Relaxed point defects in Y3SiC (Cmcm)

Each is one defect in a periodic cell, named by the atoms that it adds and removes. Nearby atoms may have rearranged, and its site needn't be the most stable one. Unless it was free, the lattice is the bulk crystal's, which may come from another functional.

One interstitial He atom (C4HeSi4Y12, net moment 4.6 μB), relaxed in r2SCAN with the lattice free:
21
Lattice="-1.862 -6.2165 0.0001 0.0083 -12.4356 9.5064 -9.3435 18.6598 -19.0127" pbc="T T T"
Si -9.321 15.5 -16.746
Y -9.35 10.815 -14.78
Y -9.338 5.493 -11.994
Si -9.342 9.397 -11.99
Y -7.473 7.841 -10.129
C -9.312 6.248 -9.58
Y -7.479 4.596 -9.207
He -9.35 -0.473 -7.24
Y -7.393 0.841 -7.24
Si -5.623 3.146 -7.24
Y -5.597 -1.57 -5.382
C -7.496 0.016 -4.889
Y -5.599 1.619 -4.345
Si -5.601 -3.042 -2.49
Y -3.735 -0.728 -2.486
Y -3.729 -4.599 -0.628
C -5.625 -6.203 -0.084
Y -3.726 -7.789 0.409
Y -1.941 -5.338 2.267
C -3.701 -12.409 4.607
Y -1.862 -10.816 5.156
